Relaxed structures from a DFT study of interstitial H in amorphous Ga-Zn oxide (Ga:Zn = 1:2)

They can include metastable forms and reference structures, such as a clean host or a free molecule. Learned potentials proposed many of the starting structures, and made any amorphous part.

A periodic cell (Ga24HO84Zn48, charge -1), relaxed in r2SCAN:
157
Lattice="12.448 0 0 0 12.448 0 0 0 12.448" pbc="T T T"
Zn 5.859 10.556 0.047
Zn 12.337 10.515 0.074
O 6.423 12.42 0.086
Zn 8.914 2.689 0.186
Ga 8.287 12.193 0.186
Zn 6.444 4.367 0.309
O 10.833 5.901 0.284
Zn 9.389 8.98 0.28
O 11.358 12.148 0.262
Ga 11.746 4.314 0.356
Ga 9.019 5.76 0.38
O 10.787 2.799 0.623
Zn 4.585 7.292 0.634
O 2.854 12.182 0.644
Zn 11.955 7.403 0.697
Ga 2.503 1.512 0.823
Zn 12.057 1.399 0.931
O 2.782 8.536 0.89
O 7.073 2.642 0.955
O 5.696 9.02 1.143
O 4.039 2.417 1.243
O 6.121 6.065 1.234
Zn 5.617 1.281 1.293
H 3.464 6.192 1.43
Zn 7.173 7.725 1.351
O 0.65 4.645 1.493
Zn 2.337 10.447 1.532
O 8.949 12.071 1.851
O 8.715 8.587 2.041
O 0.427 10.584 2.048
O 1.199 1.814 2.193
O 8.721 5.255 2.163
Zn 10.781 11.54 2.186
O 12.298 7.783 2.521
Zn 2.77 7.151 2.588
Ga 5.059 9.579 2.821
Zn 7.416 2.526 2.89
Zn 6.891 5.428 2.938
O 3.668 10.723 2.853
Ga 1.069 3.732 2.989
O 6.39 0.853 3.095
Zn 4.283 3.17 3.087
O 9.258 2.511 3.234
Zn 7.659 11.826 3.222
O 11.456 0.56 3.339
O 2.769 4.301 3.402
Ga 12.338 9.42 3.36
Zn 9.786 4.346 3.507
O 4.426 7.96 3.454
O 10.587 10.056 3.602
O 6.499 10.381 3.559
O 6.094 3.791 3.679
Ga 0.733 0.954 3.796
Zn 11.922 6.425 3.831
Ga 9.191 8.609 3.754
O 11.738 4.526 3.999
Zn 3.52 12.12 4.081
O 7.136 6.878 4.208
Ga 10.052 1.3 4.283
O 3.918 1.651 4.333
O 1.674 6.832 4.263
O 10.184 7.237 4.546
O 1.014 2.597 4.63
O 1.649 12.146 4.65
Zn 5.683 0.965 4.906
Zn 2.871 5.442 4.903
Ga 5.494 7.387 4.858
O 8.981 12.339 4.85
O 0.528 9.431 5.12
O 8.399 9.376 5.229
O 8.615 4.379 5.354
Zn 8.54 6.308 5.431
Zn 9.876 10.703 5.376
Zn 6.774 3.684 5.535
O 4.647 5.917 5.536
Zn 6.52 10.303 5.467
Zn 12.06 3.522 5.638
O 4.778 11.749 5.626
Zn 2.735 2.441 5.655
O 10.7 2.09 5.819
Ga 1.176 7.817 5.763
O 5.538 8.74 6.052
Zn 0.917 11.172 6.122
O 6.941 1.722 6.159
O 12.252 6.819 6.486
Zn 10.666 7.905 6.455
Zn 8.307 0.416 6.65
O 2.834 4.27 6.577
Zn 9.499 3.379 6.809
Zn 3.957 9.3 6.926
O 2.531 7.915 6.981
O 10.316 9.774 7.032
Ga 3.686 12.23 7.04
O 8.864 7.241 7.092
O 7.422 11.118 7.09
O 2.769 1.339 7.232
Ga 4.483 5.062 7.151
O 2.548 10.741 7.188
O 5.835 3.894 7.255
Zn 8.262 9.124 7.32
O 11.964 12.109 7.289
O 12.42 3.07 7.48
Ga 11.434 1.452 7.764
O 9.47 1.445 7.933
Zn 6.011 2.085 7.899
Zn 1.662 3.814 8.027
O 10.132 4.733 7.976
Zn 11.825 5.75 8.136
O 5.051 0.371 8.265
Ga 11.241 10.713 8.317
Ga 6.139 11.306 8.418
O 4.988 9.926 8.476
O 4.115 6.109 8.602
Ga 9.192 6.201 8.609
Ga 2.53 7.05 8.577
O 1.223 5.763 8.933
Zn 1.775 10.342 9.048
O 0.02 9.582 9.057
Zn 3.095 1.274 9.207
O 10.739 7.003 9.25
O 7.913 9.009 9.311
O 7.606 5.902 9.419
Zn 8.538 1.161 9.577
O 6.949 2.268 9.628
O 11.767 1.433 9.688
O 2.155 2.958 9.657
O 10.112 11.284 9.687
O 2.279 12.054 9.728
O 7.24 11.928 9.785
O 2.712 8.408 9.86
Zn 7.23 4.146 10.096
Zn 4.662 9.049 10.112
Ga 8.468 10.528 10.111
Zn 11.642 8.268 10.296
Ga 0.584 2.494 10.498
Zn 4.629 5.878 10.482
Zn 7.269 7.492 10.489
Zn 5.929 0.918 10.757
Ga 1.293 5.5 10.839
Zn 10.858 0.251 10.923
O 4.095 1.419 10.952
O 0.002 4.208 11.046
O 5.501 4.27 11.066
O 5.345 7.558 11.128
Zn 3.767 3.328 11.201
O 4.479 10.625 11.221
O 2.982 5.152 11.329
Ga 2.966 11.657 11.348
O 9.043 0.992 11.48
O 0.727 7.188 11.483
Ga 2.061 8.491 11.649
O 1.544 10.254 11.593
O 8.358 4.383 11.793
O 8.28 10.434 11.951
O 1.117 1.737 12.062
O 8.337 7.366 12.143
O 11.198 8.972 12.101

A periodic cell (Ga24HO84Zn48, charge -1), relaxed in HSE06:
157
Lattice="12.448 0 0 0 12.448 0 0 0 12.448" pbc="T T T"
Zn 12.335 10.5 0.102
Zn 5.814 10.568 0.054
O 6.417 12.415 0.072
Zn 8.917 2.686 0.177
Ga 8.275 12.183 0.173
Zn 6.447 4.37 0.304
O 10.829 5.89 0.3
Zn 9.38 8.974 0.273
O 11.371 12.145 0.271
Ga 11.746 4.311 0.354
Ga 9.019 5.756 0.392
O 10.793 2.797 0.609
Zn 4.595 7.299 0.637
O 2.818 12.171 0.624
Zn 11.95 7.393 0.701
Ga 2.506 1.501 0.817
Zn 12.068 1.404 0.916
O 7.074 2.641 0.95
O 2.783 8.542 0.881
O 6.128 6.065 1.239
O 5.702 9.03 1.153
Zn 5.628 1.278 1.294
O 4.035 2.386 1.264
Zn 7.174 7.73 1.343
H 3.464 6.193 1.433
O 0.646 4.626 1.491
Zn 2.351 10.442 1.552
O 8.936 12.061 1.835
O 8.725 8.57 2.04
O 0.445 10.568 2.056
O 1.198 1.802 2.187
O 8.719 5.251 2.167
Zn 10.768 11.556 2.189
O 12.304 7.779 2.527
Zn 2.769 7.165 2.592
Ga 5.074 9.585 2.832
O 3.712 10.758 2.827
Zn 7.415 2.528 2.882
Zn 6.889 5.426 2.943
Ga 1.071 3.721 2.983
O 6.392 0.856 3.1
Zn 4.276 3.158 3.097
O 9.256 2.507 3.236
Zn 7.659 11.836 3.219
O 11.453 0.552 3.356
O 2.761 4.293 3.401
Ga 12.337 9.414 3.359
Zn 9.784 4.339 3.516
O 4.42 7.981 3.46
O 10.592 10.053 3.591
O 6.512 10.382 3.568
O 6.095 3.786 3.681
Ga 9.207 8.608 3.743
Ga 0.732 0.945 3.782
Zn 11.931 6.422 3.843
O 11.744 4.522 3.996
Zn 3.523 12.114 4.101
O 7.11 6.864 4.223
Ga 10.05 1.303 4.284
O 1.676 6.84 4.276
O 3.921 1.651 4.352
O 10.185 7.235 4.538
O 1.016 2.582 4.616
O 1.648 12.146 4.64
O 8.985 12.341 4.849
Zn 5.683 0.964 4.911
Zn 2.853 5.429 4.903
Ga 5.475 7.383 4.861
O 0.53 9.434 5.115
O 8.414 9.357 5.223
O 8.615 4.389 5.363
Zn 8.531 6.322 5.431
Zn 9.868 10.699 5.361
Zn 6.779 3.685 5.536
O 4.619 5.927 5.54
Zn 6.537 10.278 5.471
Zn 12.063 3.489 5.623
O 4.777 11.752 5.639
Zn 2.727 2.426 5.665
O 10.68 2.095 5.816
Ga 1.181 7.83 5.766
O 5.528 8.738 6.044
Zn 0.927 11.182 6.119
O 6.945 1.724 6.162
Zn 10.661 7.916 6.434
O 12.253 6.843 6.486
Zn 8.314 0.424 6.644
O 2.822 4.263 6.578
Zn 9.513 3.394 6.812
Zn 3.961 9.303 6.935
O 2.52 7.932 6.994
O 10.317 9.787 7.024
Ga 4.468 5.057 7.141
O 8.878 7.241 7.094
O 7.433 11.116 7.085
Ga 3.698 12.233 7.056
O 2.782 1.335 7.248
O 5.816 3.894 7.241
O 2.553 10.752 7.191
Zn 8.284 9.124 7.331
O 11.969 12.113 7.297
O 12.419 3.044 7.47
Ga 11.434 1.446 7.784
O 9.482 1.436 7.94
Zn 6.018 2.093 7.897
Zn 1.646 3.81 8.026
O 10.149 4.743 7.979
Zn 11.825 5.792 8.14
O 5.064 0.368 8.268
Ga 11.236 10.719 8.311
Ga 6.151 11.307 8.405
O 5.004 9.93 8.475
O 4.105 6.103 8.589
Ga 9.205 6.204 8.607
Ga 2.529 7.048 8.576
O 1.221 5.769 8.932
O 0.009 9.589 9.049
Zn 1.759 10.35 9.032
Zn 3.077 1.274 9.228
O 10.734 7.013 9.266
O 7.923 9.017 9.314
O 7.624 5.903 9.414
Zn 8.537 1.161 9.579
O 6.96 2.275 9.62
O 11.768 1.435 9.703
O 2.139 2.965 9.656
O 10.115 11.281 9.684
O 2.27 12.05 9.735
O 7.245 11.925 9.776
O 2.714 8.39 9.866
Zn 7.236 4.155 10.104
Zn 4.654 9.049 10.104
Ga 8.472 10.535 10.106
Zn 11.647 8.28 10.304
Ga 0.577 2.503 10.504
Zn 4.632 5.894 10.468
Zn 7.28 7.49 10.486
Zn 5.923 0.93 10.741
Ga 1.292 5.504 10.835
Zn 10.856 0.242 10.931
O 4.103 1.459 10.941
O 0.006 4.216 11.05
O 5.507 4.292 11.061
O 5.357 7.564 11.121
Zn 3.768 3.356 11.175
O 4.443 10.606 11.228
O 2.981 5.173 11.314
Ga 2.919 11.609 11.349
O 9.042 0.982 11.482
O 0.729 7.184 11.487
Ga 2.058 8.482 11.648
O 1.515 10.23 11.574
O 8.361 4.385 11.8
O 8.297 10.436 11.939
O 1.128 1.758 12.062
O 8.339 7.355 12.146
O 11.197 8.963 12.116

A periodic cell (Ga24HO84Zn48, charge -1), relaxed in r2SCAN:
157
Lattice="12.448 0 0 0 12.448 0 0 0 12.448" pbc="T T T"
O 6.489 0.011 0.119
Zn 12.429 10.452 0.055
Zn 4.677 7.391 0.172
O 11.452 12.108 0.224
Ga 8.347 12.23 0.22
Zn 8.923 2.719 0.268
Zn 6.44 4.458 0.297
H 2.242 4.682 0.25
Ga 11.756 4.32 0.363
Zn 9.486 9.008 0.446
Ga 9.126 5.805 0.458
O 10.943 5.95 0.458
O 10.799 2.819 0.704
O 2.902 12.188 0.744
Ga 2.512 1.514 0.804
O 7.041 2.724 0.939
Zn 12.224 7.466 0.889
Zn 12.055 1.383 0.951
O 5.662 9.056 1.092
O 4.027 2.461 1.234
O 5.983 6.152 1.165
Zn 5.602 1.321 1.26
O 0.805 4.549 1.359
Zn 7.142 7.748 1.383
O 1.688 8.203 1.468
Zn 2.119 10.439 1.645
O 8.989 12.078 1.89
O 8.608 8.691 2.133
O 1.214 1.81 2.199
O 8.642 5.315 2.197
O 0.232 10.644 2.186
Zn 10.818 11.535 2.218
O 11.763 7.826 2.735
Ga 4.997 9.54 2.774
Zn 7.343 2.556 2.888
Zn 6.776 5.467 2.896
Zn 2.544 7.467 2.939
O 3.487 10.531 2.942
Ga 1.072 3.731 2.96
O 6.366 0.863 3.072
Zn 4.22 3.175 3.103
O 9.186 2.537 3.218
Zn 7.625 11.809 3.201
O 11.429 0.642 3.314
O 2.753 4.407 3.312
O 4.383 7.851 3.335
Zn 9.694 4.366 3.538
Ga 12.206 9.42 3.484
O 6.365 10.438 3.547
O 6.033 3.82 3.679
Ga 0.71 0.97 3.796
Ga 9.184 8.633 3.825
O 10.485 10.115 3.754
O 11.703 4.497 3.933
Zn 11.739 6.408 3.975
Zn 3.467 12.041 4.087
O 7.019 6.837 4.241
Ga 9.998 1.321 4.257
O 3.86 1.628 4.311
O 1.459 6.772 4.409
O 1.024 2.627 4.619
O 10.023 7.217 4.713
O 1.608 12.176 4.694
Ga 5.372 7.35 4.837
Zn 5.636 0.955 4.877
Zn 2.727 5.388 4.929
O 8.914 12.381 4.851
O 0.49 9.433 5.212
O 8.298 9.387 5.284
O 8.577 4.385 5.385
Zn 6.74 3.678 5.529
O 4.51 5.902 5.521
Zn 8.394 6.317 5.51
Zn 6.441 10.306 5.468
Zn 9.767 10.754 5.476
Zn 12.029 3.506 5.597
O 4.72 11.77 5.634
Zn 2.697 2.327 5.695
O 10.656 2.106 5.797
Ga 1.044 7.805 5.901
O 5.365 8.771 5.93
O 6.861 1.736 6.159
Zn 0.888 11.193 6.174
Zn 8.26 0.47 6.649
O 2.781 4.185 6.556
O 12.133 6.812 6.634
Zn 10.553 7.895 6.571
Zn 9.469 3.383 6.831
O 2.511 7.832 6.966
Zn 3.872 9.293 6.952
Ga 4.401 5.004 7.106
O 10.284 9.788 7.09
O 7.39 11.166 7.075
Ga 3.667 12.219 7.087
O 8.741 7.23 7.194
O 2.51 10.746 7.244
O 2.692 1.292 7.321
O 5.814 3.919 7.264
Zn 8.232 9.173 7.338
O 11.925 12.12 7.306
O 12.369 3.1 7.46
Ga 11.405 1.464 7.769
O 9.443 1.48 7.934
Zn 5.986 2.109 7.931
Zn 1.646 3.727 8.029
O 10.062 4.699 8.065
O 5.029 0.384 8.301
Zn 11.785 5.689 8.254
O 5.043 9.915 8.405
Ga 11.239 10.723 8.368
Ga 6.138 11.329 8.428
O 4.081 6.006 8.608
Ga 2.556 7.07 8.627
Ga 9.152 6.183 8.671
O 1.27 5.724 8.97
Zn 1.823 10.218 9.122
O 12.426 9.627 9.2
Zn 3.013 1.163 9.337
O 8.074 9.081 9.314
O 10.701 6.951 9.378
O 7.541 5.889 9.517
Zn 8.567 1.161 9.608
O 6.961 2.259 9.649
O 11.781 1.463 9.675
O 2.169 2.956 9.681
O 2.732 8.512 9.731
O 10.108 11.404 9.684
O 7.249 11.943 9.799
O 2.224 11.934 9.929
Zn 5.419 6.011 9.973
Zn 4.6 9.114 10.082
Zn 7.353 4.05 10.21
Ga 8.521 10.599 10.156
Zn 11.733 8.196 10.406
Ga 0.582 2.516 10.517
Zn 7.58 7.657 10.539
Zn 5.915 0.829 10.757
Ga 1.203 5.494 10.835
Zn 10.925 0.282 10.94
O 5.656 7.693 10.865
O 4.136 1.462 10.965
O 12.337 4.207 11.001
O 5.491 4.406 11.025
O 4.658 10.753 11.141
Zn 3.866 3.347 11.195
O 9.092 1.034 11.518
O 0.829 7.178 11.476
Ga 3.013 11.482 11.499
O 2.651 4.809 11.805
O 8.431 4.437 11.851
O 1.846 10.017 12.033
O 8.319 10.452 11.996
O 1.103 1.748 12.074
Ga 2.417 8.143 12.125
O 11.259 8.944 12.198
O 8.431 7.405 12.253
Zn 6.015 10.563 12.446

A periodic cell (Ga24HO84Zn48, charge -1), relaxed in HSE06:
157
Lattice="12.448 0 0 0 12.448 0 0 0 12.448" pbc="T T T"
O 6.487 0.01 0.106
Zn 12.421 10.447 0.078
H 2.222 4.67 0.239
Zn 4.687 7.385 0.171
O 11.46 12.114 0.23
Ga 8.339 12.225 0.211
Zn 8.925 2.72 0.257
Zn 6.443 4.461 0.289
Ga 11.756 4.324 0.363
Zn 9.47 9.002 0.433
Ga 9.123 5.803 0.467
O 10.936 5.943 0.469
O 10.803 2.822 0.69
O 2.889 12.188 0.732
Ga 2.51 1.509 0.806
Zn 12.062 1.393 0.94
O 7.04 2.724 0.934
Zn 12.211 7.469 0.898
O 5.669 9.062 1.101
O 4.022 2.441 1.247
O 5.988 6.145 1.175
Zn 5.608 1.318 1.258
O 0.803 4.534 1.356
Zn 7.14 7.751 1.379
O 1.683 8.205 1.479
Zn 2.122 10.436 1.651
O 8.981 12.061 1.875
O 8.62 8.668 2.134
O 1.21 1.803 2.196
O 8.638 5.308 2.197
O 0.234 10.642 2.192
Zn 10.816 11.547 2.225
O 11.774 7.825 2.751
Ga 5.003 9.543 2.779
Zn 7.341 2.556 2.878
Zn 6.775 5.463 2.906
Zn 2.545 7.463 2.941
O 3.504 10.545 2.928
Ga 1.071 3.726 2.956
O 6.366 0.864 3.072
Zn 4.214 3.167 3.107
O 9.183 2.534 3.218
Zn 7.623 11.816 3.197
O 11.425 0.64 3.328
O 2.745 4.401 3.315
O 4.381 7.863 3.342
Zn 9.693 4.359 3.543
Ga 12.207 9.422 3.484
O 6.37 10.437 3.549
O 6.033 3.812 3.681
O 10.488 10.11 3.75
Ga 0.706 0.967 3.788
Ga 9.199 8.629 3.817
O 11.707 4.497 3.931
Zn 11.752 6.408 3.994
Zn 3.464 12.032 4.104
Ga 9.992 1.324 4.257
O 3.861 1.628 4.322
O 6.999 6.822 4.258
O 1.468 6.777 4.42
O 1.024 2.619 4.606
O 10.023 7.213 4.707
O 1.605 12.185 4.691
Ga 5.359 7.348 4.842
O 8.917 12.383 4.849
Zn 5.634 0.956 4.878
Zn 2.719 5.377 4.932
O 0.497 9.44 5.206
O 8.309 9.37 5.278
O 8.576 4.392 5.395
Zn 6.743 3.68 5.532
O 4.492 5.91 5.528
Zn 8.393 6.326 5.51
Zn 6.453 10.283 5.465
Zn 9.757 10.748 5.464
Zn 12.027 3.476 5.583
O 4.719 11.775 5.642
Zn 2.688 2.314 5.697
O 10.636 2.111 5.791
Ga 1.053 7.82 5.9
O 5.361 8.767 5.929
O 6.862 1.738 6.16
Zn 0.899 11.203 6.176
Zn 8.263 0.477 6.641
O 2.775 4.178 6.559
O 12.138 6.84 6.631
Zn 10.548 7.907 6.554
Zn 9.483 3.393 6.836
O 2.508 7.842 6.971
Zn 3.879 9.294 6.965
Ga 4.389 4.999 7.1
O 10.285 9.799 7.087
O 7.401 11.162 7.068
Ga 3.679 12.221 7.097
O 8.752 7.232 7.196
O 2.518 10.756 7.247
O 2.707 1.29 7.329
O 5.799 3.92 7.257
Zn 8.246 9.173 7.346
O 11.931 12.122 7.318
O 12.37 3.068 7.449
Ga 11.408 1.457 7.791
O 9.456 1.473 7.937
Zn 5.991 2.114 7.928
Zn 1.633 3.715 8.026
O 10.08 4.712 8.062
O 5.043 0.378 8.297
Zn 11.789 5.735 8.257
O 5.059 9.916 8.408
Ga 11.234 10.727 8.366
Ga 6.149 11.328 8.414
O 4.077 6.004 8.597
Ga 2.559 7.071 8.622
Ga 9.164 6.186 8.665
O 1.271 5.733 8.974
Zn 1.817 10.217 9.117
O 12.418 9.636 9.198
Zn 3 1.159 9.349
O 8.083 9.085 9.32
O 10.695 6.962 9.389
O 7.555 5.892 9.506
Zn 8.567 1.159 9.607
O 6.974 2.267 9.64
O 11.782 1.467 9.691
O 2.154 2.956 9.68
O 2.734 8.512 9.714
O 10.109 11.401 9.686
O 7.253 11.941 9.787
Zn 5.431 6.017 9.946
O 2.223 11.927 9.938
Zn 4.595 9.111 10.081
Zn 7.356 4.059 10.213
Ga 8.521 10.604 10.152
Zn 11.738 8.206 10.413
Ga 0.577 2.526 10.527
Zn 7.579 7.655 10.537
Zn 5.917 0.838 10.742
Ga 1.2 5.501 10.834
Zn 10.92 0.276 10.946
O 4.146 1.488 10.948
O 5.656 7.689 10.858
O 12.34 4.215 11.005
O 5.495 4.421 11.015
Zn 3.865 3.367 11.167
O 4.641 10.74 11.15
O 9.089 1.027 11.518
O 0.83 7.178 11.478
Ga 2.999 11.461 11.504
O 2.638 4.811 11.804
O 8.43 4.44 11.854
O 1.837 10.01 12.044
O 8.318 10.453 11.985
O 1.113 1.763 12.076
Ga 2.408 8.138 12.144
O 11.253 8.943 12.209
O 8.425 7.395 12.253
Zn 6.003 10.564 12.441

A periodic cell (Ga24HO84Zn48, charge -1), relaxed in r2SCAN:
157
Lattice="12.448 0 0 0 12.448 0 0 0 12.448" pbc="T T T"
Zn 6.129 10.558 0.003
O 6.494 0.065 0.11
Zn 8.917 2.807 0.078
Zn 12.276 10.424 0.073
Zn 6.618 4.497 0.214
Zn 9.322 8.985 0.246
O 11.374 12.111 0.225
Ga 8.36 12.291 0.221
Ga 11.616 4.34 0.405
O 10.553 5.861 0.393
Zn 4.806 7.345 0.502
O 10.735 2.784 0.673
Zn 11.783 7.317 0.814
O 2.95 12.335 0.755
Zn 12.003 1.382 0.923
Ga 2.429 1.628 0.914
O 7.124 2.748 0.937
O 2.956 7.668 0.859
O 4.008 2.564 1.124
O 5.837 9.022 1.092
Zn 7.311 7.566 1.221
Zn 5.637 1.414 1.251
O 6.09 6.044 1.26
O 0.546 4.724 1.489
Zn 2.179 10.683 1.525
H 9.218 5.56 1.778
O 8.999 12.059 1.881
O 8.771 8.442 2.036
O 0.282 10.61 2.138
O 1.116 1.895 2.226
Zn 10.822 11.522 2.253
O 8.709 5.133 2.489
O 12.301 7.721 2.626
Zn 2.654 7.348 2.707
Ga 5.071 9.53 2.719
O 3.522 10.501 2.837
Zn 7.459 2.603 2.863
O 6.405 0.924 3.03
Zn 4.25 3.256 3.047
Ga 0.997 3.85 3.011
Zn 6.817 5.495 3.018
Zn 7.65 11.874 3.214
O 2.741 4.444 3.281
O 4.524 7.836 3.288
O 11.467 0.548 3.43
O 9.25 2.487 3.384
Ga 12.255 9.385 3.427
O 6.39 10.487 3.513
O 6.068 3.815 3.689
O 10.504 9.995 3.653
Ga 0.731 1.024 3.848
Zn 9.807 4.27 3.821
Ga 9.09 8.544 3.805
Zn 3.487 12.012 4.001
O 11.778 4.546 4.065
Zn 11.804 6.485 4.103
O 3.857 1.666 4.199
O 7.136 6.902 4.306
Ga 10.066 1.262 4.386
O 1.817 6.919 4.351
O 1.063 2.669 4.653
O 10.073 7.234 4.677
O 1.66 12.188 4.662
Zn 5.622 1.003 4.801
Ga 5.456 7.413 4.847
Zn 2.887 5.413 4.911
O 8.958 12.319 4.896
O 8.287 9.404 5.241
O 0.52 9.459 5.16
Zn 6.44 10.355 5.433
Zn 9.835 10.66 5.403
O 8.582 4.362 5.502
Zn 2.785 2.432 5.634
Zn 6.745 3.66 5.558
O 4.641 5.948 5.569
Zn 8.493 6.304 5.603
O 4.709 11.801 5.552
Zn 12.124 3.556 5.711
Ga 1.176 7.852 5.805
O 10.77 2.11 5.878
O 5.349 8.84 5.936
O 6.849 1.697 6.125
Zn 0.888 11.207 6.128
O 12.255 6.706 6.279
O 2.851 4.253 6.572
Zn 8.221 0.414 6.658
Zn 10.695 7.851 6.778
Zn 9.475 3.368 6.941
Zn 3.866 9.314 6.982
Ga 3.65 12.253 6.986
O 2.406 7.997 7.136
O 10.32 9.802 7.069
O 7.317 11.14 7.077
O 2.727 1.359 7.234
Ga 4.482 5.082 7.176
O 8.814 7.251 7.23
O 2.497 10.801 7.249
O 5.783 3.861 7.275
Zn 8.236 9.137 7.293
O 11.967 12.14 7.304
O 12.445 3.132 7.555
Ga 11.436 1.482 7.751
O 9.436 1.478 7.908
Zn 5.929 2.031 7.868
O 10.146 4.766 8.036
Zn 11.882 5.637 8.042
Zn 1.746 3.775 8.074
O 4.969 0.332 8.26
Ga 11.24 10.755 8.349
Ga 6.08 11.269 8.447
O 4.905 9.903 8.526
O 4.057 6.111 8.619
Ga 2.475 7.049 8.68
Ga 9.25 6.233 8.799
O 10.983 7.278 8.792
O 1.214 5.706 8.98
Zn 1.82 10.383 9.144
Zn 3.019 1.212 9.208
O 7.4 5.916 9.22
O 7.807 9.133 9.248
O 0.022 9.777 9.279
Zn 8.544 1.191 9.563
O 6.921 2.261 9.561
O 11.762 1.441 9.675
O 2.166 2.904 9.724
O 10.054 11.354 9.662
O 7.199 11.962 9.772
Zn 7.094 4.169 9.918
O 2.614 8.383 10.006
O 2.295 12.015 9.969
Ga 8.438 10.582 10.104
Zn 4.524 9.112 10.202
Zn 7.126 7.553 10.252
Zn 11.679 8.23 10.278
Ga 0.552 2.498 10.527
Zn 4.567 5.81 10.483
Zn 6.043 0.95 10.768
Zn 10.878 0.245 10.906
Ga 1.249 5.432 10.901
O 4.155 1.304 10.979
O 5.289 7.539 11.021
O 5.476 4.23 11.086
O 12.358 4.187 11.09
Ga 9.372 5.997 11.337
O 4.614 10.679 11.317
Zn 3.798 3.277 11.415
O 2.942 5.101 11.394
Ga 3.363 11.998 11.436
O 9.071 1.045 11.454
O 0.599 7.087 11.542
O 8.345 4.421 11.581
Ga 2.03 8.257 11.83
O 8.252 7.471 11.911
O 8.263 10.514 11.96
O 1.089 1.751 12.097
O 11.147 8.888 12.108
O 1.671 10.001 12.18

A periodic cell (Ga24HO84Zn48, charge -1), relaxed in HSE06:
157
Lattice="12.448 0 0 0 12.448 0 0 0 12.448" pbc="T T T"
O 6.496 0.068 0.099
Zn 8.917 2.808 0.07
Zn 12.278 10.411 0.087
Zn 6.632 4.509 0.218
Zn 9.313 8.977 0.237
O 11.385 12.107 0.228
Ga 8.354 12.286 0.211
Ga 11.614 4.338 0.401
O 10.55 5.851 0.399
Zn 4.821 7.356 0.493
O 10.738 2.782 0.656
O 2.948 12.334 0.74
Zn 11.776 7.307 0.822
Zn 12.008 1.386 0.912
Ga 2.425 1.617 0.915
O 7.125 2.752 0.938
O 2.966 7.652 0.853
O 3.999 2.554 1.122
O 5.838 9.033 1.097
Zn 5.647 1.415 1.247
Zn 7.314 7.574 1.224
O 6.096 6.052 1.27
O 0.537 4.702 1.492
Zn 2.185 10.681 1.515
H 9.22 5.543 1.772
O 8.993 12.047 1.865
O 8.769 8.455 2.042
O 0.287 10.602 2.142
O 1.116 1.88 2.221
Zn 10.819 11.525 2.256
O 8.712 5.144 2.494
O 12.285 7.721 2.638
Zn 2.688 7.346 2.708
Ga 5.078 9.537 2.724
O 3.531 10.505 2.826
Zn 7.455 2.603 2.861
O 6.401 0.926 3.028
Ga 0.99 3.845 3.013
Zn 6.816 5.492 3.025
Zn 4.241 3.251 3.052
Zn 7.648 11.88 3.204
O 2.728 4.435 3.289
O 4.537 7.848 3.294
O 11.461 0.547 3.433
O 9.246 2.487 3.385
Ga 12.258 9.384 3.428
O 6.387 10.497 3.518
O 6.065 3.809 3.691
O 10.511 9.993 3.655
Ga 0.725 1.016 3.836
Zn 9.797 4.269 3.829
Ga 9.11 8.546 3.801
Zn 3.479 11.995 4.019
O 11.778 4.545 4.068
Zn 11.796 6.485 4.119
O 3.853 1.667 4.204
O 7.112 6.876 4.334
Ga 10.062 1.265 4.382
O 1.837 6.941 4.351
O 1.056 2.656 4.636
O 10.062 7.228 4.673
O 1.652 12.193 4.659
Zn 5.615 1.004 4.798
Zn 2.87 5.412 4.912
Ga 5.444 7.408 4.858
O 8.96 12.323 4.892
O 8.292 9.389 5.235
O 0.526 9.464 5.156
Zn 6.448 10.334 5.433
Zn 9.821 10.657 5.395
O 8.583 4.366 5.514
Zn 2.77 2.421 5.635
Zn 6.749 3.662 5.56
O 4.613 5.959 5.577
Zn 8.489 6.314 5.619
O 4.703 11.805 5.559
Zn 12.119 3.523 5.698
Ga 1.187 7.865 5.798
O 10.751 2.105 5.876
O 5.338 8.839 5.933
O 6.846 1.696 6.122
Zn 0.895 11.214 6.13
O 12.263 6.728 6.261
Zn 8.22 0.42 6.648
O 2.831 4.249 6.569
Zn 10.696 7.862 6.784
Zn 9.49 3.38 6.948
Zn 3.867 9.311 6.995
Ga 3.662 12.254 6.999
O 2.395 8.006 7.147
O 10.318 9.817 7.067
O 7.323 11.139 7.072
O 2.745 1.356 7.239
Ga 4.46 5.075 7.167
O 8.829 7.252 7.246
O 5.751 3.852 7.252
Zn 8.249 9.132 7.302
O 2.501 10.812 7.255
O 11.967 12.14 7.314
O 12.442 3.098 7.542
Ga 11.432 1.474 7.762
O 9.442 1.477 7.911
Zn 5.935 2.036 7.864
O 10.169 4.782 8.028
Zn 11.887 5.68 8.041
Zn 1.724 3.772 8.071
O 4.982 0.327 8.26
Ga 11.232 10.759 8.351
Ga 6.088 11.266 8.436
O 4.912 9.907 8.525
O 4.042 6.1 8.609
Ga 2.473 7.048 8.68
Ga 9.27 6.234 8.819
O 11.009 7.31 8.775
O 1.215 5.708 8.979
Zn 1.803 10.412 9.141
Zn 3.006 1.224 9.214
O 7.399 5.909 9.196
O 7.799 9.142 9.252
O 0.015 9.8 9.291
Zn 8.543 1.196 9.563
O 6.928 2.269 9.554
O 11.759 1.438 9.686
O 2.145 2.905 9.718
O 10.05 11.349 9.665
O 7.202 11.963 9.76
Zn 7.106 4.179 9.935
O 2.619 8.362 10.016
O 2.304 12.023 9.978
Ga 8.433 10.587 10.099
Zn 7.14 7.535 10.244
Zn 4.519 9.112 10.198
Zn 11.686 8.234 10.283
Ga 0.545 2.499 10.531
Zn 4.567 5.812 10.468
Zn 6.045 0.95 10.749
Zn 10.873 0.236 10.911
Ga 1.251 5.427 10.896
O 4.162 1.313 10.976
O 5.295 7.539 11.012
O 5.483 4.245 11.096
O 12.364 4.187 11.094
Ga 9.383 6.003 11.329
O 4.615 10.681 11.312
O 2.941 5.1 11.381
Ga 3.383 12.011 11.429
O 9.069 1.039 11.454
Zn 3.819 3.29 11.451
O 0.605 7.077 11.545
O 8.35 4.427 11.588
Ga 2.033 8.239 11.834
O 8.246 7.467 11.918
O 8.26 10.516 11.95
O 1.095 1.761 12.098
O 11.145 8.88 12.119
O 1.666 9.974 12.189
Zn 6.13 10.558 12.439
